Relaxed point defects in Ba4GeSiS8 (Pmc21)

Each is one defect in a periodic cell, named by the atoms that it adds and removes. Nearby atoms may have rearranged, and its site needn't be the most stable one. Unless it was free, the lattice is the bulk crystal's, which may come from another functional.

Cl in place of one S atom (Ba16ClGe4S31Si4, charge +1), loosely relaxed in r2SCAN+rVV10:
56
Lattice="-6.7968 0 8.944 6.7968 0 8.944 0 12.1519 0" pbc="T T T"
Ba -0.006 0.974 0.065
S -0.036 10.284 1.417
Ge -0.017 8.204 2.204
S 1.726 1.128 2.733
S -1.663 1.27 2.86
Ba -0.02 3.958 3.194
S -0.079 7.939 4.378
Ba 0 11.173 4.39
Ba 3.608 1.425 5.576
Ba -3.478 1.686 5.604
S -1.939 4.584 5.853
S 0.487 2.075 5.961
Cl 1.426 5.461 6.108
Si 3.457 9.997 6.296
Si -3.37 10.069 6.3
Ge -0.16 3.928 6.869
S 3.489 8.023 7.008
S -3.316 8.086 7.021
S -5.082 10.975 7.126
S 1.745 10.955 7.078
S 5.15 10.964 7.098
S -1.689 11.097 7.067
Ba 0.022 8.247 7.579
Ba 3.423 5.049 8.627
Ba -3.514 5.105 8.617
S 3.438 1.796 8.841
S -3.391 1.9 8.786
Ba 0.091 0.969 8.948
S 6.698 4.221 8.935
S 0.004 4.212 8.993
Ba 3.427 10.202 9.885
Ba -3.388 10.321 9.91
S 1.816 7.348 10.214
S 5.009 7.33 10.233
S -1.795 7.366 10.184
S -4.974 7.415 10.289
S 0.027 10.276 10.355
Si -3.403 2.128 10.893
Si 3.412 2.11 10.936
Ge 0.007 8.176 11.099
S -3.537 4.13 11.576
S 3.357 4.127 11.568
S 1.677 1.226 11.721
S -1.638 1.273 11.655
Ba -0.016 3.994 12.18
Ba -3.287 7.033 12.983
Ba 3.39 7.03 13.016
S -3.334 10.257 13.142
S 3.37 10.272 13.139
S -0.012 7.852 13.28
Ba 0.059 11.119 13.329
S -2.033 4.539 14.747
S 1.588 4.993 14.855
S 0.09 1.844 14.977
Ge -0.135 3.936 15.695
Ba 0.073 8.158 16.534

Cl in place of one S atom (Ba16ClGe4S31Si4, charge -1), relaxed in r2SCAN+rVV10:
56
Lattice="-6.7968 0 8.944 6.7968 0 8.944 0 12.1519 0" pbc="T T T"
S -0.026 10.347 1.536
Ge 0.058 8.247 2.235
S 1.66 1.222 2.884
S -1.741 1.287 2.894
Ba -0.021 4.031 3.377
S 0.228 8.035 4.393
Ba 0.011 11.221 4.566
Ba 3.439 2.103 5.428
Ba -3.563 1.474 5.665
Cl 1.925 5.025 5.739
S -1.497 5.265 5.824
S 0.289 1.995 5.873
Si -3.436 10.047 6.363
Si 3.375 9.979 6.401
S 3.543 7.946 6.986
Ge -1.115 3.395 7.069
S -3.413 8.067 7.059
S -5.194 10.938 7.122
S -1.808 11.113 7.18
S 1.577 10.611 7.274
S 5.036 10.936 7.265
Ba 0.091 7.471 7.463
Ba -3.516 5.088 8.529
Ba 3.481 5.076 8.51
S -3.855 1.814 8.795
S 3.44 1.807 8.813
S 0.184 4.263 8.809
Ba 0.23 0.965 8.859
Ba 6.659 1.001 9.103
Ba -3.378 10.411 9.937
Ba 3.386 10.153 9.975
S -1.762 7.401 10.18
S -4.946 7.484 10.19
S 1.823 7.314 10.261
S 5.037 7.337 10.384
S 0.038 10.347 10.502
Si -3.519 2.101 10.834
Si 3.382 2.16 10.924
Ge 0.028 8.232 11.108
S 3.431 4.199 11.438
S -1.709 1.23 11.466
S -3.441 4.122 11.499
S 1.634 1.303 11.726
Ba 0.026 4.079 11.943
Ba -3.316 7.077 12.948
Ba 3.339 6.989 13.094
S 3.401 10.268 13.203
S 0.02 7.902 13.303
S -3.376 10.338 13.25
Ba -0.149 11.208 13.424
S 1.954 4.506 14.676
S -1.666 4.852 14.682
S -0.14 1.771 15.047
Ge 0.068 3.902 15.611
Ba -0.023 8.194 16.575
S -0.01 4.34 17.782

Cl in place of one S atom (Ba16ClGe4S31Si4, atomic moments summing to 0.6 μB), relaxed in r2SCAN+rVV10:
56
Lattice="-6.7968 0 8.944 6.7968 0 8.944 0 12.1519 0" pbc="T T T"
Ba -0.045 1.012 0.084
S -0.026 10.321 1.448
Ge -0.023 8.238 2.225
S -1.677 1.262 2.811
S 1.678 1.278 2.828
Ba -0.006 4.069 3.325
S 0.005 7.973 4.393
Ba 0.004 11.187 4.447
Ba 3.454 2.011 5.502
Ba -3.505 1.431 5.595
Cl 1.976 4.818 5.698
S -0.046 2.003 5.902
S -1.366 5.461 5.971
Si -3.483 10.01 6.334
Si 3.366 10.03 6.328
S -3.598 8.039 7.044
S 3.37 8.026 7.014
Ge -0.941 3.644 7.116
S -1.743 10.894 7.138
S 1.645 10.92 7.147
S -5.149 11.031 7.121
S 5.064 10.938 7.166
Ba -0.036 8.054 7.578
Ba 3.413 5.093 8.517
Ba -3.541 5.137 8.612
S -3.493 1.815 8.788
S 3.456 1.818 8.78
Ba 0.098 0.924 8.925
S 0.209 4.139 8.948
S -6.715 4.257 8.906
Ba 3.356 10.204 9.923
Ba -3.416 10.281 9.932
S 1.781 7.318 10.239
S -1.824 7.376 10.207
S -5.016 7.398 10.291
S 4.976 7.373 10.288
S -0.01 10.279 10.417
Si -3.407 2.106 10.873
Si 3.423 2.131 10.885
Ge -0.012 8.178 11.122
S -3.321 4.111 11.535
S 3.443 4.157 11.475
S -1.68 1.182 11.631
S 1.697 1.213 11.672
Ba 0.043 3.959 12.101
Ba -3.337 7.026 13.01
Ba 3.317 7.002 13.045
S -3.416 10.265 13.17
S 3.336 10.274 13.179
S -0.003 7.867 13.306
Ba -0.1 11.148 13.374
S 2.033 4.499 14.717
S -1.605 4.897 14.803
S -0.077 1.812 14.971
Ge 0.141 3.91 15.669
Ba -0.09 8.187 16.563

La in place of one Ba atom (Ba15Ge4LaS32Si4, charge +1), loosely relaxed in r2SCAN+rVV10:
56
Lattice="-6.7968 0 8.944 6.7968 0 8.944 0 12.1519 0" pbc="T T T"
S -0.088 10.198 1.409
Ge -0.042 8.104 2.17
S 1.699 1.162 2.626
S -1.656 1.324 2.728
Ba 0.09 4.027 3.188
S -0.078 7.838 4.351
Ba -0.062 11.14 4.372
Ba 3.265 1.496 5.523
Ba -3.363 1.774 5.561
S 2.056 4.601 5.946
S -1.648 4.912 5.891
S -0.036 1.859 5.985
Si 3.297 9.998 6.306
Si -3.446 10.077 6.286
Ge 0.111 3.933 6.737
S -3.528 8.099 7.031
S 3.135 8.028 7.056
S 5.057 10.854 7.093
S -1.711 10.953 7.089
S -5.104 11.117 7.074
S 1.667 11.068 7.096
Ba -0.131 8.196 7.564
Ba -3.35 5.069 8.604
La 3.212 5.134 8.641
S 3.459 2.136 8.708
S -3.207 1.857 8.756
Ba 6.707 0.935 8.901
S 0.224 4.252 8.925
Ba -0.011 0.955 8.969
S -6.438 4.025 9.038
Ba 3.351 10.062 9.857
Ba -3.447 10.301 9.923
S 4.969 7.226 10.171
S -1.853 7.402 10.214
S 1.775 7.24 10.251
S -4.998 7.309 10.285
S 0.065 10.232 10.365
Si 3.426 2.187 10.832
Si -3.334 2.063 10.859
Ge -0.025 8.149 11.123
S 3.397 4.228 11.397
S 1.723 1.268 11.647
S -3.276 4.055 11.601
S -1.672 1.096 11.7
Ba 0.002 3.944 12.203
Ba -3.375 6.978 13.052
Ba 3.383 7.003 13.053
S -3.486 10.196 13.148
S 3.359 10.262 13.119
S -0.02 7.851 13.293
Ba 0.009 11.143 13.343
S 1.867 4.642 14.754
S -0.355 2.049 14.89
S -1.602 5.446 15.429
Ge 0.029 4.033 15.817
Ba -0.015 8.133 16.529

La in place of one Ba atom (Ba15Ge4LaS32Si4, charge -1), relaxed in r2SCAN+rVV10:
56
Lattice="-6.7968 0 8.944 6.7968 0 8.944 0 12.1519 0" pbc="T T T"
S -0.036 10.269 1.624
Ge -0.027 8.121 2.123
S -1.764 1.181 2.381
S 1.795 1.026 2.467
Ba 0.01 3.887 3.258
S -0.023 7.624 4.279
Ba 0.032 10.952 4.587
Ba -3.211 1.877 5.349
Ba 3.209 1.902 5.347
S -0.008 1.608 5.445
S -1.721 4.752 5.83
S 1.799 4.688 5.993
Si -3.388 9.96 6.431
Si 3.342 9.928 6.481
S -3.462 7.915 6.937
S 3.218 7.867 6.942
Ge -0.042 3.68 6.996
S -1.654 10.714 7.336
S 5.107 10.689 7.336
S -5.099 10.863 7.251
S 1.67 10.809 7.373
Ba -0.087 7.829 7.569
S -3.163 1.939 8.615
S 3.171 2.274 8.551
Ba -3.274 5.122 8.562
La 2.968 5.296 8.632
Ba 0.001 1.03 8.762
S -6.405 4.022 9.001
S 0.205 4.991 9.225
S 4.972 7.322 10.089
Ba -3.408 10.387 10.083
Ba 3.408 10.465 10.112
S -4.981 7.386 10.161
S -1.861 7.572 10.299
S 1.928 7.683 10.274
S -0.014 10.458 10.618
Si -3.319 2.062 10.728
Si 3.352 2.233 10.66
Ge 0.012 8.323 11.143
S 3.487 4.243 11.342
S -1.619 1.212 11.598
S 1.688 1.339 11.578
S -3.405 4.042 11.559
Ba -0.036 4.016 12.143
Ba -3.458 6.933 12.989
Ba 3.439 6.975 12.982
S 0.028 7.856 13.3
S -3.43 10.265 13.331
S 3.448 10.326 13.289
Ba -0.051 11.193 13.543
S 1.817 4.63 14.716
S -0.318 1.941 14.871
S -1.711 5.199 15.314
Ge 0.019 3.951 15.787
Ba -0.028 7.899 16.459
Ba 0.054 0.89 17.773

La in place of one Ba atom (Ba15Ge4LaS32Si4, atomic moments summing to 0.6 μB), loosely relaxed in r2SCAN+rVV10:
56
Lattice="-6.7968 0 8.944 6.7968 0 8.944 0 12.1519 0" pbc="T T T"
S -0.063 10.172 1.425
Ge -0.038 8.075 2.179
S 1.747 1.037 2.447
S -1.723 1.161 2.565
Ba 0.071 3.892 3.225
S -0.066 7.786 4.362
Ba -0.071 11.072 4.394
Ba 3.198 1.516 5.43
Ba -3.276 1.85 5.469
S -0.036 1.724 5.638
S -1.656 4.845 5.883
S 1.988 4.571 5.991
Si 3.291 9.99 6.338
Si -3.421 10.071 6.331
Ge 0.057 3.788 6.862
S -3.529 8.082 7.048
S 3.123 8.014 7.071
S 5.071 10.817 7.108
S -5.077 11.122 7.109
S 1.678 11.057 7.144
S -1.679 10.888 7.164
Ba -0.116 8.108 7.627
S 3.345 2.18 8.647
Ba -3.309 5.106 8.602
S -3.1 1.947 8.664
La 3.099 5.186 8.661
Ba 6.666 0.911 8.827
Ba 0.031 1.087 8.859
S -6.381 3.973 9.032
S 0.239 4.606 9.125
Ba 3.379 10.147 9.91
Ba -3.432 10.334 9.97
S 4.968 7.234 10.167
S -4.989 7.293 10.289
S -1.85 7.446 10.303
S 1.843 7.374 10.348
S 0.068 10.295 10.398
Si -3.315 2.047 10.768
Si 3.403 2.18 10.77
Ge -0.01 8.218 11.175
S 3.516 4.199 11.399
S -1.655 1.091 11.624
S 1.687 1.33 11.633
S -3.342 4.006 11.606
Ba -0.04 3.979 12.202
Ba -3.424 6.94 13.088
Ba 3.421 6.976 13.082
S -3.502 10.19 13.181
S 3.38 10.264 13.164
S -0.022 7.916 13.345
Ba 0.032 11.2 13.367
S 1.841 4.644 14.75
S -0.433 2.07 14.867
S -1.616 5.461 15.475
Ge 0.007 4.036 15.826
Ba -0.007 8.112 16.547

One interstitial H atom (Ba16Ge4HS32Si4, charge +1), relaxed in r2SCAN+rVV10:
57
Lattice="-6.7968 0 8.944 6.7968 0 8.944 0 12.1519 0" pbc="T T T"
S 0.049 10.239 1.482
Ge -0.02 8.164 2.266
S 1.778 1.095 2.703
S -1.637 1.225 2.773
Ba 0.045 3.898 3.164
Ba 0.075 11.214 4.434
S -0.262 8.049 4.472
H 0.567 6.397 5.334
Ba 3.618 1.423 5.576
Ba -3.338 1.502 5.589
S -2.034 4.499 5.791
S 1.414 5.401 5.863
S 0.442 2.029 5.966
Si -3.33 10.04 6.34
Si 3.487 10 6.337
Ge -0.16 3.984 6.761
S 3.51 8.024 7.036
S -3.263 8.068 7.067
S 1.787 10.969 7.128
S 5.188 10.967 7.128
S -1.647 11.079 7.095
S -5.046 10.933 7.177
Ba 0.068 8.311 7.667
Ba -3.453 5.099 8.618
Ba 3.363 5.085 8.652
S 3.424 1.827 8.805
S -3.329 1.884 8.774
S -0.013 4.258 8.916
Ba -6.735 0.943 8.958
Ba 0.106 0.988 8.951
S 6.632 4.141 8.994
Ba 3.464 10.273 9.944
Ba -3.364 10.285 9.955
S -1.772 7.387 10.202
S 1.838 7.406 10.246
S 5.004 7.341 10.265
S 0.029 10.308 10.385
S -4.979 7.275 10.475
Si -3.34 2.097 10.881
Si 3.418 2.093 10.906
Ge 0.02 8.215 11.129
S -3.452 4.087 11.574
S 3.319 4.097 11.58
S 1.727 1.145 11.699
S -1.594 1.23 11.675
Ba 0.045 3.938 12.227
Ba -3.108 6.995 13.028
Ba 3.361 7.012 13.039
S -3.329 10.235 13.178
S 3.391 10.287 13.185
S 0.021 7.917 13.306
Ba 0.087 11.13 13.379
S -2.075 4.451 14.8
S 0.267 1.945 14.938
S 1.411 5.341 15.036
Ge -0.132 3.98 15.751
Ba 0.116 8.116 16.591

One interstitial H atom (Ba16Ge4HS32Si4, charge -1), loosely relaxed in r2SCAN+rVV10:
57
Lattice="-6.7968 0 8.944 6.7968 0 8.944 0 12.1519 0" pbc="T T T"
S 0.003 10.233 1.503
Ge -0.003 8.136 2.233
S 1.789 0.933 2.517
S -1.704 1.007 2.522
Ba -0.016 3.635 3.3
S -0.004 7.807 4.417
Ba 0.079 11.103 4.459
Ba -3.088 1.445 5.475
Ba 3.161 1.722 5.47
S -2.016 4.413 5.749
S 0.068 1.674 5.751
S 1.757 4.678 5.789
Si -3.35 9.972 6.39
Si 3.436 10.019 6.39
Ge -0.152 4.839 6.846
H -0.385 6.364 6.957
S -3.176 8.009 7.08
S 3.334 8.026 7.078
S -5.09 10.821 7.209
S 5.171 10.898 7.186
S -1.71 11.038 7.169
S 1.811 11.056 7.228
Ba 0.077 8.517 7.838
S 3.423 1.91 8.65
Ba -3.419 5.079 8.585
Ba 3.355 5.084 8.566
S -3.312 1.891 8.7
Ba -0.001 1.094 8.774
S 6.704 4.141 8.947
S -0.021 4.2 8.957
Ba -3.429 10.269 10.01
Ba 3.46 10.335 10.038
S 4.98 7.348 10.24
S -4.973 7.356 10.269
S -1.803 7.352 10.316
S 1.794 7.381 10.473
S -0.032 10.331 10.476
Si 3.407 2.046 10.758
Si -3.37 2.075 10.806
Ge -0.053 8.236 11.269
S 1.702 1.11 11.52
S -3.591 4.047 11.521
S 3.403 4.021 11.531
S -1.618 1.323 11.693
Ba 0.095 4.005 12.147
Ba 3.565 6.944 13.085
Ba -3.436 6.956 13.073
S 3.398 10.226 13.235
S -3.417 10.27 13.237
S -0.222 8.091 13.435
Ba -0.001 11.267 13.428
S -1.909 4.473 14.716
S 0.535 2.023 14.847
S 1.463 5.478 15.012
Ge 0.006 4.01 15.695
Ba 0.05 8.076 16.577
Ba 0.068 0.958 17.759

One interstitial H atom (Ba16Ge4HS32Si4, atomic moments summing to 0.7 μB), loosely relaxed in r2SCAN+rVV10:
57
Lattice="-6.7968 0 8.944 6.7968 0 8.944 0 12.1519 0" pbc="T T T"
S 0.062 10.295 1.275
Ge 0.064 8.222 2.27
S 1.765 1.127 2.741
S -1.601 1.248 2.76
Ba 0.065 3.958 3.209
Ba 0.101 11.139 4.359
S -0.621 8.042 4.811
H 0.275 7.018 4.989
Ba -3.243 1.503 5.577
Ba 3.553 1.488 5.577
S -2.016 4.479 5.815
S 0.378 2.006 5.976
S 1.434 5.45 5.978
Si -3.311 10.035 6.317
Si 3.478 10.015 6.292
Ge -0.074 4.039 6.755
S 5.164 11.058 7.015
S -3.344 8.102 7.145
S 3.589 8.064 7.063
S 1.766 10.929 7.113
S -5.015 11.002 7.087
S -1.615 11.051 7.063
Ba 0.095 8.22 7.755
Ba -3.397 5.055 8.622
Ba 3.343 5.089 8.624
S -3.327 1.828 8.798
S 3.42 1.819 8.797
Ba -6.698 0.955 8.939
Ba 0.102 0.963 8.942
S 6.616 4.109 9.014
S -0.045 4.193 8.951
Ba -3.38 10.151 9.889
Ba 3.526 10.208 9.901
S -1.745 7.311 10.273
S 5.055 7.307 10.328
S 1.874 7.404 10.31
S -4.943 7.196 10.387
S 0.002 10.275 10.381
Si -3.332 2.066 10.9
Si 3.435 2.079 10.898
Ge 0.031 8.196 11.167
S -3.414 4.061 11.586
S 3.305 4.079 11.573
S 1.759 1.102 11.69
S -1.591 1.205 11.711
Ba 0.054 3.901 12.227
Ba -3.159 6.934 13.059
Ba 3.296 6.938 13.088
S -3.425 10.15 13.126
S 3.464 10.202 13.148
S -0.003 7.942 13.344
Ba 0.108 11.143 13.354
S -2.025 4.444 14.801
S 0.362 1.981 14.925
S 1.418 5.396 15.105
Ge -0.093 3.986 15.772
Ba 0.121 8.161 16.618

K in place of one Ba atom (Ba15Ge4KS32Si4, charge -1), loosely relaxed in r2SCAN+rVV10:
56
Lattice="-6.7968 0 8.944 6.7968 0 8.944 0 12.1519 0" pbc="T T T"
S 0.004 10.319 1.517
Ge -0.005 8.224 2.243
S -1.72 1.148 2.671
S 1.731 1.111 2.658
K 0.002 4.027 3.147
S 0 7.958 4.425
Ba -0.012 11.191 4.486
Ba -3.367 2.011 5.426
Ba 3.35 1.996 5.427
S -1.809 4.848 5.9
S 1.801 4.856 5.899
S 0.004 1.873 5.952
Si -3.41 10.019 6.387
Si 3.407 10.019 6.383
Ge -0.002 3.96 6.711
S -3.429 8.011 7.034
S 3.402 8.012 7.036
S -5.114 10.93 7.216
S -1.678 10.88 7.212
S 1.682 10.902 7.198
S 5.118 10.914 7.218
Ba 0.002 8.072 7.619
Ba -3.436 5.105 8.616
Ba 3.435 5.102 8.611
S -3.391 1.871 8.7
S 3.399 1.871 8.7
Ba -0.004 0.956 8.909
Ba 6.79 1.035 8.937
S 0.002 4.184 8.911
Ba -3.411 10.331 10.009
Ba 3.397 10.326 10.003
S 1.795 7.342 10.293
S -4.995 7.409 10.274
S -1.809 7.366 10.292
S 4.983 7.42 10.271
S 0.014 10.278 10.465
Si -3.388 2.081 10.81
Si 3.386 2.082 10.809
Ge -0.002 8.188 11.197
S -3.355 4.061 11.55
S 3.325 4.064 11.545
S 1.682 1.143 11.612
S -1.676 1.161 11.621
Ba 0 3.95 12.08
Ba -3.443 7.017 13.033
Ba 3.44 7.018 13.031
S -3.379 10.269 13.227
S 3.385 10.273 13.23
S 0.002 7.911 13.375
Ba -0.002 11.169 13.437
S -1.801 4.803 14.744
S 1.787 4.83 14.751
S 0.017 1.882 14.889
Ge -0.002 3.972 15.658
Ba 0.004 8.13 16.574
S 0 4.28 17.827

K in place of one Ba atom (Ba15Ge4KS32Si4, charge +1), loosely relaxed in r2SCAN+rVV10:
56
Lattice="-6.7968 0 8.944 6.7968 0 8.944 0 12.1519 0" pbc="T T T"
S -0.013 10.281 1.616
Ge -0.007 8.205 2.322
S -1.122 1.336 2.622
S 1.199 1.27 2.604
K -0.003 4.572 3.041
S -3.314 10.27 4.381
S 3.297 10.275 4.372
S -0.003 7.899 4.509
Ba -0.016 11.103 4.661
Ba -3.293 2.102 5.317
Ba 3.286 2.096 5.318
S -1.786 4.844 5.923
S 1.781 4.857 5.928
S 0.013 1.797 6.087
Si -3.374 10.012 6.473
Si 3.359 10.019 6.465
Ge 0 3.907 6.723
S -3.395 8.005 7.163
S 3.361 8.011 7.161
S -5.135 10.842 7.263
S 5.126 10.833 7.257
S -1.676 10.847 7.38
S 1.669 10.871 7.367
Ba -0.002 7.999 7.713
S -3.659 1.998 8.542
S 3.678 1.997 8.532
Ba -3.486 5.165 8.555
Ba 3.483 5.163 8.554
S -0.004 4.085 8.932
Ba -0.005 0.905 9.024
Ba -3.454 10.083 10.008
Ba 3.428 10.054 9.997
S -5.035 7.275 10.379
S 5.026 7.266 10.38
S -1.771 7.25 10.45
S 1.751 7.205 10.468
Si -3.685 2.195 10.607
Si 3.69 2.187 10.593
S 0.029 10.281 10.568
Ge -0.002 8.224 11.312
S 2.478 0.743 11.473
S -2.434 0.771 11.479
S -3.423 4.044 11.5
S 3.398 4.029 11.494
Ba -0.008 4.669 11.963
Ba -3.526 7.077 13.155
Ba 3.524 7.075 13.158
S -0.019 7.939 13.48
Ba -0.003 11.159 13.532
S 0.014 1.964 14.546
S -1.822 4.86 14.644
S 1.813 4.878 14.636
Ge 0.002 4.004 15.48
Ba -0.001 8.059 16.633
Ba 0.001 0.977 17.547
S 0.007 4.275 17.656
